Relaxed point defects in Sc3V15C13 (P2/m)

Each is one defect in a periodic cell, named by the atoms that it adds and removes. Nearby atoms may have rearranged, and its site needn't be the most stable one. Unless it was free, the lattice is the bulk crystal's, which may come from another functional.

One interstitial H atom (C26HSc6V30), relaxed in r2SCAN with the lattice free:
63
Lattice="8.4196 0 -0.0029 16.8392 8.8903 -0.0057 4.1755 0 8.8464" pbc="T T T"
V 10.529 2.946 0.058
V 18.949 5.993 0.055
V 4.22 1.567 1.37
V 12.506 4.469 1.397
V 21.06 7.371 1.365
Sc 8.374 1.583 1.524
C 10.549 4.469 1.519
V 16.988 4.469 1.479
C 23.031 7.329 1.545
Sc 16.794 7.356 1.521
C 6.191 1.61 1.551
C 10.597 1.588 1.564
C 19.017 7.351 1.561
V 1.995 0.024 3.012
V 6.357 0.024 3.007
V 14.772 2.941 3.03
V 10.454 2.954 2.961
V 14.772 5.998 3.03
V 18.874 5.985 2.958
C 8.398 0.024 3.123
C 8.396 3.059 3.087
C 16.816 5.88 3.084
C 6.28 1.526 4.414
C 10.489 1.54 4.412
V 8.426 1.553 4.414
V 12.553 1.553 4.411
V 12.72 4.469 4.375
C 14.699 4.469 4.411
V 16.679 4.469 4.446
V 16.846 7.385 4.411
C 18.909 7.399 4.409
V 20.972 7.385 4.408
C 23.119 7.412 4.408
C 4.161 0.024 5.704
C 12.582 3.059 5.737
C 21.002 5.88 5.735
V 6.202 0.024 5.82
V 10.564 0.024 5.816
V 14.627 2.941 5.792
V 14.627 5.998 5.792
V 10.524 2.954 5.864
V 18.944 5.985 5.861
C 10.382 1.588 7.261
Sc 12.605 1.583 7.301
C 14.787 1.61 7.274
V 12.41 4.469 7.343
C 18.849 4.469 7.303
C 23.207 7.329 7.271
C 18.801 7.351 7.258
Sc 21.024 7.356 7.298
V 16.892 4.469 7.425
V 8.339 1.567 7.457
V 25.178 7.371 7.451
Sc 6.284 0.024 8.84
C 8.367 0.024 8.837
Sc 10.451 0.024 8.834
H 12.577 0.024 8.835
V 10.449 2.946 8.766
C 16.787 3.034 8.834
C 12.577 3.115 8.835
C 20.997 5.824 8.833
C 16.787 5.905 8.834
V 18.869 5.993 8.764
